Relaxed structures from a DFT study of Al(CH3)3 adsorbed on Al-terminated θ-CuAl2(001) precovered with 6.8 CH3 per nm²

They can include metastable forms and reference structures, such as a clean host or a free molecule. Learned potentials proposed many of the starting structures, and made any amorphous part.

A slab (Al65C13Cu24H39), relaxed in rev-vdW-DF2 with the first 48 atoms held:
141
Lattice="12.0884 0 0 0 12.0884 0 0 0 27.5" pbc="T T F"
Al 3.979 0.957 6
Al 10.023 0.957 6
Al 0.957 2.065 6
Al 7.001 2.065 6
Al 5.088 3.979 6
Al 11.132 3.979 6
Al 2.065 5.088 6
Al 8.11 5.088 6
Al 3.979 7.001 6
Al 10.023 7.001 6
Al 0.957 8.11 6
Al 7.001 8.11 6
Al 5.088 10.023 6
Al 11.132 10.023 6
Al 2.065 11.132 6
Al 8.11 11.132 6
Cu 0 0 7.218
Cu 6.044 0 7.218
Cu 3.022 3.022 7.218
Cu 9.066 3.022 7.218
Cu 0 6.044 7.218
Cu 6.044 6.044 7.218
Cu 3.022 9.066 7.218
Cu 9.066 9.066 7.218
Al 2.065 0.957 8.435
Al 8.11 0.957 8.435
Al 5.088 2.065 8.435
Al 11.132 2.065 8.435
Al 0.957 3.979 8.435
Al 7.001 3.979 8.435
Al 3.979 5.088 8.435
Al 10.023 5.088 8.435
Al 2.065 7.001 8.435
Al 8.11 7.001 8.435
Al 5.088 8.11 8.435
Al 11.132 8.11 8.435
Al 0.957 10.023 8.435
Al 7.001 10.023 8.435
Al 3.979 11.132 8.435
Al 10.023 11.132 8.435
Cu 0 0 9.653
Cu 6.044 0 9.653
Cu 3.022 3.022 9.653
Cu 9.066 3.022 9.653
Cu 0 6.044 9.653
Cu 6.044 6.044 9.653
Cu 3.022 9.066 9.653
Cu 9.066 9.066 9.653
Al 0.924 2.098 10.752
Al 5.12 3.95 10.756
Al 10.04 6.988 10.823
Al 1.001 8.071 10.83
Al 6.979 8.146 10.766
Al 11.154 9.984 10.761
Al 5.043 10.058 10.827
Al 8.091 11.139 10.829
Al 3.955 0.931 10.862
Al 10.016 0.986 10.853
Al 7.069 2.017 10.883
Al 11.065 4.028 10.886
Al 2.087 5.117 10.856
Al 8.113 5.051 10.854
Al 3.965 6.979 10.852
Al 2.079 11.152 10.86
Cu 12.082 0.046 12.117
Cu 3.029 3.032 12.076
Cu 6.053 5.992 12.122
Cu 3.017 9.064 12.129
Cu 9.067 9.059 12.094
Cu 12.074 6.087 12.193
Cu 6.055 12.043 12.189
Cu 9.067 3.02 12.251
Al 5.286 2.216 12.94
Al 0.775 3.828 12.94
Al 8.304 6.832 12.948
Al 9.838 11.281 12.948
Al 5.31 8.169 12.962
Al 0.718 9.958 12.974
Al 1.739 1.299 13.366
Al 4.338 4.724 13.407
Al 1.585 7.491 13.536
Al 4.45 10.641 13.527
Al 7.912 1.111 13.6
Al 10.938 1.84 13.576
Al 7.217 4.212 13.614
Al 10.236 4.914 13.617
Al 10.852 8.02 13.581
Al 7.271 10.101 13.562
C 2.301 1.277 15.268
C 3.808 4.775 15.318
H 3.395 1.225 15.367
H 2.719 4.84 15.444
C 10.947 1.338 15.537
C 1.993 7.457 15.478
C 7.532 9.949 15.536
C 4.06 10.66 15.472
H 11.168 0.258 15.575
C 7.486 1.288 15.55
C 7.214 4.698 15.562
C 10.686 4.728 15.564
C 10.554 8.139 15.552
H 6.401 1.225 15.731
H 1.98 2.244 15.688
H 4.135 3.814 15.747
H 11.775 4.774 15.734
H 6.95 5.763 15.678
H 3.075 7.43 15.667
H 2.981 10.674 15.675
H 7.402 8.888 15.811
H 10.604 9.204 15.834
H 1.858 0.473 15.87
H 4.278 5.584 15.894
H 9.577 7.752 15.874
H 1.601 8.395 15.902
H 4.463 9.721 15.883
H 8.532 10.262 15.869
H 9.991 1.541 16.035
H 11.751 1.91 16.024
H 7.842 2.233 15.983
H 10.318 3.79 16
H 1.524 6.618 16.011
H 4.529 11.497 16.009
H 7.962 0.464 16.099
H 6.455 4.105 16.095
H 8.179 4.535 16.058
H 10.228 5.559 16.119
H 11.341 7.614 16.111
H 6.784 10.532 16.091
H 0.46 10.621 16.381
C 0.518 10.798 17.471
H 1.585 10.92 17.719
H 0.173 9.864 17.947
H 9.153 11.219 17.941
Al 11.508 0.251 18.071
H 1.262 2.092 18.193
H 8.997 0.808 18.52
H 11.76 2.783 18.603
C 9.632 11.997 18.558
C 0.309 1.89 18.707
H 9.594 11.631 19.6
H 0.545 1.798 19.782

A slab (Al65C13Cu24H39), relaxed in rev-vdW-DF2 with the first 48 atoms held:
141
Lattice="12.0884 0 0 0 12.0884 0 0 0 27.5" pbc="T T F"
Al 3.979 0.957 6
Al 10.023 0.957 6
Al 0.957 2.065 6
Al 7.001 2.065 6
Al 5.088 3.979 6
Al 11.132 3.979 6
Al 2.065 5.088 6
Al 8.11 5.088 6
Al 3.979 7.001 6
Al 10.023 7.001 6
Al 0.957 8.11 6
Al 7.001 8.11 6
Al 5.088 10.023 6
Al 11.132 10.023 6
Al 2.065 11.132 6
Al 8.11 11.132 6
Cu 0 0 7.218
Cu 6.044 0 7.218
Cu 3.022 3.022 7.218
Cu 9.066 3.022 7.218
Cu 0 6.044 7.218
Cu 6.044 6.044 7.218
Cu 3.022 9.066 7.218
Cu 9.066 9.066 7.218
Al 2.065 0.957 8.435
Al 8.11 0.957 8.435
Al 5.088 2.065 8.435
Al 11.132 2.065 8.435
Al 0.957 3.979 8.435
Al 7.001 3.979 8.435
Al 3.979 5.088 8.435
Al 10.023 5.088 8.435
Al 2.065 7.001 8.435
Al 8.11 7.001 8.435
Al 5.088 8.11 8.435
Al 11.132 8.11 8.435
Al 0.957 10.023 8.435
Al 7.001 10.023 8.435
Al 3.979 11.132 8.435
Al 10.023 11.132 8.435
Cu 0 0 9.653
Cu 6.044 0 9.653
Cu 3.022 3.022 9.653
Cu 9.066 3.022 9.653
Cu 0 6.044 9.653
Cu 6.044 6.044 9.653
Cu 3.022 9.066 9.653
Cu 9.066 9.066 9.653
Al 0.924 2.099 10.751
Al 5.121 3.95 10.755
Al 10.04 6.989 10.823
Al 1.001 8.071 10.83
Al 6.979 8.146 10.765
Al 11.155 9.983 10.761
Al 5.043 10.058 10.827
Al 8.091 11.139 10.829
Al 3.956 0.931 10.863
Al 10.016 0.986 10.852
Al 7.07 2.016 10.883
Al 11.065 4.028 10.887
Al 2.088 5.118 10.855
Al 8.113 5.051 10.854
Al 3.966 6.98 10.852
Al 2.079 11.153 10.86
Cu 12.082 0.045 12.116
Cu 3.03 3.034 12.075
Cu 6.053 5.992 12.121
Cu 3.018 9.065 12.13
Cu 9.068 9.059 12.094
Cu 12.075 6.087 12.193
Cu 6.056 12.043 12.19
Cu 9.068 3.021 12.251
Al 5.288 2.217 12.94
Al 0.778 3.828 12.939
Al 8.304 6.833 12.948
Al 9.838 11.282 12.948
Al 5.314 8.169 12.962
Al 0.718 9.958 12.973
Al 1.744 1.294 13.359
Al 4.339 4.725 13.407
Al 1.586 7.491 13.536
Al 4.453 10.639 13.53
Al 7.914 1.113 13.601
Al 10.942 1.841 13.573
Al 7.218 4.213 13.614
Al 10.237 4.915 13.617
Al 10.853 8.019 13.581
Al 7.274 10.102 13.566
C 2.31 1.271 15.259
C 3.809 4.776 15.318
H 3.404 1.218 15.356
H 2.719 4.84 15.443
C 10.955 1.342 15.535
C 1.993 7.458 15.478
C 7.536 9.954 15.541
C 4.063 10.654 15.476
H 11.178 0.263 15.575
C 7.49 1.292 15.551
C 7.213 4.7 15.562
C 10.686 4.728 15.564
C 10.556 8.14 15.552
H 6.405 1.229 15.734
H 1.991 2.239 15.679
H 4.135 3.815 15.747
H 11.774 4.77 15.735
H 6.947 5.764 15.677
H 3.074 7.432 15.668
H 2.984 10.665 15.678
H 7.407 8.893 15.817
H 10.609 9.205 15.834
H 1.868 0.468 15.862
H 4.277 5.585 15.894
H 9.579 7.755 15.875
H 1.6 8.396 15.903
H 4.469 9.716 15.885
H 8.535 10.268 15.874
H 9.999 1.545 16.033
H 11.759 1.918 16.018
H 7.848 2.236 15.983
H 10.314 3.792 16.001
H 1.524 6.618 16.011
H 4.53 11.492 16.014
H 7.967 0.467 16.1
H 6.457 4.106 16.096
H 8.179 4.541 16.058
H 10.23 5.561 16.118
H 11.343 7.613 16.111
H 6.787 10.537 16.094
H 0.458 10.629 16.398
C 0.519 10.814 17.486
H 1.588 10.922 17.732
H 0.16 9.891 17.97
H 9.163 11.3 17.967
Al 11.536 0.292 18.072
H 1.325 2.099 18.166
H 9.038 0.897 18.528
H 11.838 2.828 18.567
C 9.657 12.075 18.574
C 0.369 1.924 18.683
H 9.616 11.721 19.62
H 0.604 1.843 19.759

A slab (Al65C13Cu24H39), relaxed in rev-vdW-DF2 with the first 48 atoms held:
141
Lattice="12.0884 0 0 0 12.0884 0 0 0 27.5" pbc="T T F"
Al 3.979 0.957 6
Al 10.023 0.957 6
Al 0.957 2.065 6
Al 7.001 2.065 6
Al 5.088 3.979 6
Al 11.132 3.979 6
Al 2.065 5.088 6
Al 8.11 5.088 6
Al 3.979 7.001 6
Al 10.023 7.001 6
Al 0.957 8.11 6
Al 7.001 8.11 6
Al 5.088 10.023 6
Al 11.132 10.023 6
Al 2.065 11.132 6
Al 8.11 11.132 6
Cu 0 0 7.218
Cu 6.044 0 7.218
Cu 3.022 3.022 7.218
Cu 9.066 3.022 7.218
Cu 0 6.044 7.218
Cu 6.044 6.044 7.218
Cu 3.022 9.066 7.218
Cu 9.066 9.066 7.218
Al 2.065 0.957 8.435
Al 8.11 0.957 8.435
Al 5.088 2.065 8.435
Al 11.132 2.065 8.435
Al 0.957 3.979 8.435
Al 7.001 3.979 8.435
Al 3.979 5.088 8.435
Al 10.023 5.088 8.435
Al 2.065 7.001 8.435
Al 8.11 7.001 8.435
Al 5.088 8.11 8.435
Al 11.132 8.11 8.435
Al 0.957 10.023 8.435
Al 7.001 10.023 8.435
Al 3.979 11.132 8.435
Al 10.023 11.132 8.435
Cu 0 0 9.653
Cu 6.044 0 9.653
Cu 3.022 3.022 9.653
Cu 9.066 3.022 9.653
Cu 0 6.044 9.653
Cu 6.044 6.044 9.653
Cu 3.022 9.066 9.653
Cu 9.066 9.066 9.653
Al 5.15 3.933 10.742
Al 10.053 1.035 10.829
Al 0.913 2.115 10.824
Al 8.11 5.052 10.827
Al 3.951 7.009 10.78
Al 10.041 7.006 10.792
Al 6.936 8.187 10.814
Al 11.197 9.979 10.847
Al 2.069 11.119 10.787
Al 8.116 11.153 10.768
Al 3.963 0.917 10.868
Al 7.067 2.02 10.854
Al 11.089 4.014 10.918
Al 2.017 5.084 10.851
Al 0.981 8.096 10.981
Al 5.055 10.065 10.961
Cu 0.004 0.056 12.084
Cu 6.046 6.04 12.051
Cu 9.069 9.089 12.088
Cu 3.002 2.993 12.182
Cu 9.048 3.04 12.21
Cu 12.079 6.075 12.216
Cu 3.044 9.058 12.158
Cu 6.068 12.083 12.156
Al 5.308 2.298 12.945
Al 3.855 5.218 12.906
Al 8.206 6.839 12.872
Al 9.888 11.371 12.883
Al 2.06 0.916 13.214
Al 0.839 3.912 13.201
Al 1.24 10.334 13.295
Al 4.819 7.767 13.376
Al 4.063 11.091 13.409
Al 10.992 1.914 13.51
Al 7.122 4.23 13.533
Al 1.962 7.13 13.502
Al 10.666 7.713 13.505
Al 7.436 10.442 13.489
Al 7.889 1.211 13.58
Al 10.165 4.872 13.576
Al 2.878 2.978 14.786
H 0.893 5.162 15.074
H 1.091 0.571 15.216
C 0.658 10.229 15.193
C 5.198 7.67 15.326
C 1.982 1.183 15.417
C 1.31 4.197 15.392
C 7.106 4.834 15.442
C 7.705 10.104 15.441
C 4.39 10.943 15.375
H 11.889 10.897 15.358
C 7.468 1.261 15.541
C 10.741 1.483 15.467
C 1.974 7.334 15.502
C 10.405 8.07 15.452
H 0.372 9.23 15.514
C 10.305 4.887 15.582
H 7.479 5.861 15.563
H 4.949 6.642 15.625
H 6.255 7.832 15.565
H 5.187 10.24 15.619
H 10.687 0.403 15.671
H 6.434 0.924 15.699
H 9.448 7.604 15.73
H 7.739 9.034 15.677
H 10.32 9.143 15.653
H 8.696 10.517 15.682
H 2.757 0.526 15.822
H 9.808 1.924 15.836
H 6.058 4.833 15.763
H 2.357 8.325 15.776
H 1.478 10.559 15.848
H 4.683 11.923 15.784
H 0.499 3.629 15.861
H 11.196 5.425 15.924
H 2.674 6.592 15.912
H 4.591 8.353 15.93
H 3.485 10.606 15.902
H 7.567 2.261 15.98
H 10.313 3.887 16.029
H 9.439 5.424 15.982
H 1.007 7.194 16.003
H 8.126 0.581 16.097
H 11.554 1.891 16.083
H 5.188 2.691 16.095
H 7.668 4.186 16.125
H 11.175 7.649 16.11
H 6.978 10.591 16.099
C 4.203 3.148 16.245
H 1.993 4.518 16.202
H 1.63 1.817 16.251
H 4.362 4.203 16.516
H 3.74 2.658 17.121

A slab (Al65C13Cu24H39), relaxed in rev-vdW-DF2 with the first 48 atoms held:
141
Lattice="12.0884 0 0 0 12.0884 0 0 0 27.5" pbc="T T F"
Al 3.979 0.957 6
Al 10.023 0.957 6
Al 0.957 2.065 6
Al 7.001 2.065 6
Al 5.088 3.979 6
Al 11.132 3.979 6
Al 2.065 5.088 6
Al 8.11 5.088 6
Al 3.979 7.001 6
Al 10.023 7.001 6
Al 0.957 8.11 6
Al 7.001 8.11 6
Al 5.088 10.023 6
Al 11.132 10.023 6
Al 2.065 11.132 6
Al 8.11 11.132 6
Cu 0 0 7.218
Cu 6.044 0 7.218
Cu 3.022 3.022 7.218
Cu 9.066 3.022 7.218
Cu 0 6.044 7.218
Cu 6.044 6.044 7.218
Cu 3.022 9.066 7.218
Cu 9.066 9.066 7.218
Al 2.065 0.957 8.435
Al 8.11 0.957 8.435
Al 5.088 2.065 8.435
Al 11.132 2.065 8.435
Al 0.957 3.979 8.435
Al 7.001 3.979 8.435
Al 3.979 5.088 8.435
Al 10.023 5.088 8.435
Al 2.065 7.001 8.435
Al 8.11 7.001 8.435
Al 5.088 8.11 8.435
Al 11.132 8.11 8.435
Al 0.957 10.023 8.435
Al 7.001 10.023 8.435
Al 3.979 11.132 8.435
Al 10.023 11.132 8.435
Cu 0 0 9.653
Cu 6.044 0 9.653
Cu 3.022 3.022 9.653
Cu 9.066 3.022 9.653
Cu 0 6.044 9.653
Cu 6.044 6.044 9.653
Cu 3.022 9.066 9.653
Cu 9.066 9.066 9.653
Al 0.93 2.093 10.761
Al 5.116 3.949 10.761
Al 3.963 6.978 10.85
Al 10.032 6.983 10.812
Al 0.996 8.078 10.817
Al 6.98 8.145 10.77
Al 11.153 9.989 10.766
Al 5.046 10.055 10.823
Al 8.097 11.144 10.824
Al 3.956 0.93 10.86
Al 10.023 0.993 10.862
Al 7.07 2.017 10.884
Al 11.067 4.023 10.883
Al 8.108 5.046 10.861
Al 2.087 5.114 10.859
Al 2.079 11.155 10.856
Cu 12.085 0.05 12.126
Cu 3.026 3.025 12.083
Cu 6.048 5.988 12.128
Cu 3.018 9.069 12.12
Cu 9.07 9.062 12.09
Cu 12.071 6.086 12.181
Cu 6.056 12.04 12.183
Cu 9.069 3.02 12.257
Al 5.286 2.206 12.943
Al 0.767 3.831 12.943
Al 8.302 6.839 12.947
Al 5.3 8.167 12.959
Al 0.731 9.957 12.972
Al 9.837 11.286 12.952
Al 1.717 1.316 13.405
Al 4.346 4.708 13.422
Al 1.601 7.474 13.499
Al 10.863 8.019 13.545
Al 7.262 10.098 13.542
Al 4.444 10.646 13.517
Al 7.907 1.106 13.61
Al 10.924 1.833 13.616
Al 7.22 4.205 13.615
Al 10.235 4.928 13.613
C 2.264 1.28 15.31
C 3.832 4.735 15.339
H 3.356 1.211 15.423
C 2.043 7.423 15.431
H 2.744 4.802 15.474
C 10.594 8.196 15.535
C 7.528 9.92 15.511
C 4.054 10.672 15.462
C 7.453 1.245 15.557
C 10.903 1.368 15.567
C 7.246 4.679 15.567
C 10.705 4.803 15.559
H 3.126 7.36 15.599
H 11.078 0.289 15.704
H 6.37 1.123 15.722
H 1.95 2.251 15.728
H 11.786 4.952 15.715
H 7.035 5.754 15.696
H 10.61 9.286 15.712
H 2.978 10.726 15.67
H 4.157 3.767 15.753
H 7.443 8.849 15.765
H 1.796 0.482 15.902
H 4.31 5.534 15.922
H 9.647 7.785 15.909
H 1.696 8.375 15.86
H 4.428 9.719 15.869
H 8.51 10.269 15.859
H 7.757 2.2 16.003
H 10.431 3.84 16.008
H 1.559 6.601 15.978
H 11.44 7.705 16.04
H 4.553 11.492 16
H 7.966 0.438 16.102
H 9.957 1.621 16.063
H 11.712 1.904 16.086
H 6.462 4.118 16.097
H 8.205 4.462 16.054
H 10.179 5.593 16.114
H 6.755 10.457 16.078
H 0.55 10.493 16.366
C 0.599 10.372 17.465
H 1.624 10.045 17.706
H 0.462 11.38 17.891
Al 11.3 9.12 18.127
H 9.311 10.809 18.108
H 0.633 6.937 18.299
H 8.709 9.17 18.446
C 9.546 9.864 18.621
H 11.011 6.589 18.652
C 11.813 7.333 18.781
H 9.547 10.085 19.704
H 12.024 7.378 19.864

A slab (Al65C13Cu24H39), relaxed in rev-vdW-DF2 with the first 48 atoms held:
141
Lattice="12.0884 0 0 0 12.0884 0 0 0 27.5" pbc="T T F"
Al 3.979 0.957 6
Al 10.023 0.957 6
Al 0.957 2.065 6
Al 7.001 2.065 6
Al 5.088 3.979 6
Al 11.132 3.979 6
Al 2.065 5.088 6
Al 8.11 5.088 6
Al 3.979 7.001 6
Al 10.023 7.001 6
Al 0.957 8.11 6
Al 7.001 8.11 6
Al 5.088 10.023 6
Al 11.132 10.023 6
Al 2.065 11.132 6
Al 8.11 11.132 6
Cu 0 0 7.218
Cu 6.044 0 7.218
Cu 3.022 3.022 7.218
Cu 9.066 3.022 7.218
Cu 0 6.044 7.218
Cu 6.044 6.044 7.218
Cu 3.022 9.066 7.218
Cu 9.066 9.066 7.218
Al 2.065 0.957 8.435
Al 8.11 0.957 8.435
Al 5.088 2.065 8.435
Al 11.132 2.065 8.435
Al 0.957 3.979 8.435
Al 7.001 3.979 8.435
Al 3.979 5.088 8.435
Al 10.023 5.088 8.435
Al 2.065 7.001 8.435
Al 8.11 7.001 8.435
Al 5.088 8.11 8.435
Al 11.132 8.11 8.435
Al 0.957 10.023 8.435
Al 7.001 10.023 8.435
Al 3.979 11.132 8.435
Al 10.023 11.132 8.435
Cu 0 0 9.653
Cu 6.044 0 9.653
Cu 3.022 3.022 9.653
Cu 9.066 3.022 9.653
Cu 0 6.044 9.653
Cu 6.044 6.044 9.653
Cu 3.022 9.066 9.653
Cu 9.066 9.066 9.653
Al 2.138 5.138 10.699
Al 8.158 11.186 10.732
Al 0.945 2.056 10.789
Al 7.051 2.074 10.843
Al 5.11 4.004 10.823
Al 11.099 3.968 10.814
Al 9.942 6.958 10.84
Al 4.026 7.051 10.834
Al 0.959 8.112 10.824
Al 6.975 8.136 10.848
Al 11.146 10.025 10.805
Al 3.968 0.917 10.868
Al 10.068 1.018 10.876
Al 5.114 10.021 10.871
Al 2.083 11.12 10.923
Al 8.058 5.048 11.023
Cu 6.122 0.011 12.083
Cu 3.045 3.027 12.068
Cu 12.004 6.014 12.093
Cu 9.045 9.113 12.054
Cu 0.052 -0.001 12.172
Cu 5.992 6.044 12.204
Cu 3.033 9.053 12.174
Cu 9.075 3.01 12.254
Al 5.264 2.247 12.918
Al 0.88 3.868 12.875
Al 2.123 6.709 12.94
Al 11.215 8.211 12.981
Al 9.896 11.31 12.968
Al 8.078 7.087 13.137
Al 4.061 11.139 13.155
Al 1.777 1.352 13.442
Al 1.044 10.082 13.365
Al 7.376 10.404 13.392
Al 7.886 1.162 13.605
Al 10.987 1.824 13.573
Al 7.105 4.12 13.584
Al 10.469 4.643 13.567
Al 4.046 4.776 13.592
Al 4.568 7.592 13.576
H 5.06 0.313 15.138
C 8.554 7.128 15.057
C 4.317 11.593 15.08
H 9.33 7.892 15.205
H 1.683 11.289 15.178
C 7.186 10.029 15.326
C 2.007 1.701 15.405
C 10.967 1.302 15.512
C 10.799 4.695 15.54
H 8.891 6.19 15.496
Al 12.012 8.818 15.542
C 1.508 10.239 15.453
H 11.54 0.37 15.627
C 7.625 1.306 15.591
H 3.07 1.846 15.627
H 1.494 2.648 15.63
C 7.1 4.444 15.554
C 3.885 4.483 15.564
H 7.663 7.447 15.615
C 4.574 7.807 15.56
H 6.546 9.174 15.553
H 2.479 9.745 15.57
H 4.765 10.709 15.551
H 11.819 4.327 15.736
H 1.299 6.545 15.696
H 8.188 9.818 15.719
H 3.455 11.88 15.679
H 2.819 4.571 15.834
H 6.685 5.433 15.781
H 6.788 10.905 15.847
H 9.968 1.126 15.919
H 6.569 1.408 15.883
H 4.235 3.494 15.886
H 10.743 5.715 15.937
H 3.678 7.294 15.935
H 4.52 8.852 15.89
H 8.161 2.172 15.996
H 6.449 3.692 16.017
H 8.086 4.369 16.029
H 5.449 7.342 16.039
H 8.024 0.405 16.078
H 1.603 0.949 16.096
H 11.45 2.072 16.129
H 10.103 4.057 16.103
H 4.438 5.236 16.137
H 10.141 10.585 16.169
C 0.866 7.291 16.381
H 1.084 10.379 16.466
C 10.635 9.723 16.641
H 1.691 7.693 16.994
H 9.855 9.038 17.004
H 0.19 6.75 17.06
H 11.156 10.112 17.536

A slab (Al65C13Cu24H39), relaxed in rev-vdW-DF2 with the first 48 atoms held:
141
Lattice="12.0884 0 0 0 12.0884 0 0 0 27.5" pbc="T T F"
Al 3.979 0.957 6
Al 10.023 0.957 6
Al 0.957 2.065 6
Al 7.001 2.065 6
Al 5.088 3.979 6
Al 11.132 3.979 6
Al 2.065 5.088 6
Al 8.11 5.088 6
Al 3.979 7.001 6
Al 10.023 7.001 6
Al 0.957 8.11 6
Al 7.001 8.11 6
Al 5.088 10.023 6
Al 11.132 10.023 6
Al 2.065 11.132 6
Al 8.11 11.132 6
Cu 0 0 7.218
Cu 6.044 0 7.218
Cu 3.022 3.022 7.218
Cu 9.066 3.022 7.218
Cu 0 6.044 7.218
Cu 6.044 6.044 7.218
Cu 3.022 9.066 7.218
Cu 9.066 9.066 7.218
Al 2.065 0.957 8.435
Al 8.11 0.957 8.435
Al 5.088 2.065 8.435
Al 11.132 2.065 8.435
Al 0.957 3.979 8.435
Al 7.001 3.979 8.435
Al 3.979 5.088 8.435
Al 10.023 5.088 8.435
Al 2.065 7.001 8.435
Al 8.11 7.001 8.435
Al 5.088 8.11 8.435
Al 11.132 8.11 8.435
Al 0.957 10.023 8.435
Al 7.001 10.023 8.435
Al 3.979 11.132 8.435
Al 10.023 11.132 8.435
Cu 0 0 9.653
Cu 6.044 0 9.653
Cu 3.022 3.022 9.653
Cu 9.066 3.022 9.653
Cu 0 6.044 9.653
Cu 6.044 6.044 9.653
Cu 3.022 9.066 9.653
Cu 9.066 9.066 9.653
Al 3.977 0.921 10.829
Al 10.035 1.011 10.824
Al 0.903 2.104 10.759
Al 5.14 3.936 10.762
Al 8.097 5.039 10.837
Al 2.037 5.105 10.83
Al 3.968 7.016 10.81
Al 10.033 6.998 10.794
Al 6.94 8.18 10.82
Al 11.202 9.967 10.84
Al 2.072 11.115 10.79
Al 8.107 11.141 10.778
Al 7.045 2.02 10.882
Al 11.066 4.023 10.888
Al 0.992 8.08 11
Al 5.057 10.054 10.97
Cu 0.005 0.063 12.086
Cu 2.988 2.994 12.133
Cu 6.024 6.025 12.062
Cu 9.082 9.066 12.087
Cu 9.04 3.014 12.215
Cu 12.064 6.056 12.213
Cu 3.049 9.045 12.179
Cu 6.05 12.073 12.165
Al 8.185 6.822 12.884
Al 9.898 11.336 12.883
Al 5.216 2.264 13.005
Al 0.76 3.741 13.016
Al 3.828 5.141 12.967
Al 2.172 0.894 13.108
Al 1.25 10.357 13.31
Al 4.764 7.689 13.44
Al 7.093 4.189 13.526
Al 1.929 7.065 13.525
Al 10.642 7.675 13.535
Al 7.415 10.4 13.461
Al 4.099 11.043 13.479
Al 7.88 1.181 13.566
Al 10.934 1.838 13.584
Al 10.173 4.838 13.571
C 0.599 10.187 15.169
H 1.038 0.695 15.305
H 11.837 10.867 15.325
C 7.102 4.754 15.445
C 5.176 7.573 15.382
H 0.288 9.178 15.432
C 7.706 10.024 15.4
C 4.41 10.824 15.435
C 7.51 1.146 15.533
H 1.151 4.907 15.541
C 1.96 7.356 15.502
C 10.377 7.994 15.488
C 10.75 1.495 15.552
C 10.337 4.83 15.561
H 7.468 5.781 15.584
H 6.234 7.752 15.605
H 7.712 8.95 15.617
H 8.716 10.401 15.622
H 6.499 0.754 15.707
H 4.951 6.538 15.676
H 2.321 8.365 15.735
H 10.314 9.061 15.722
H 5.222 10.136 15.669
H 10.802 0.43 15.822
Al 2.762 2.786 15.82
H 6.06 4.729 15.789
H 9.412 7.538 15.754
C 1.904 1.011 15.899
H 9.797 1.883 15.924
H 11.286 5.284 15.866
H 2.679 6.641 15.921
H 3.505 10.438 15.928
H 1.395 10.479 15.866
H 4.657 11.799 15.885
H 2.615 0.185 15.962
H 8.218 0.474 16.032
H 7.581 2.13 16.013
H 5.405 2.553 16.042
H 10.281 3.83 15.999
H 9.528 5.431 15.989
H 1.002 7.201 16.013
H 4.568 8.241 16
H 11.554 2.022 16.082
H 7.69 4.095 16.097
H 11.142 7.536 16.127
H 7.011 10.523 16.082
C 1.547 4.243 16.317
C 4.533 2.776 16.663
H 0.679 3.785 16.818
H 1.48 1.144 16.92
H 2.057 4.888 17.051
H 4.73 3.726 17.184
H 4.487 1.981 17.431
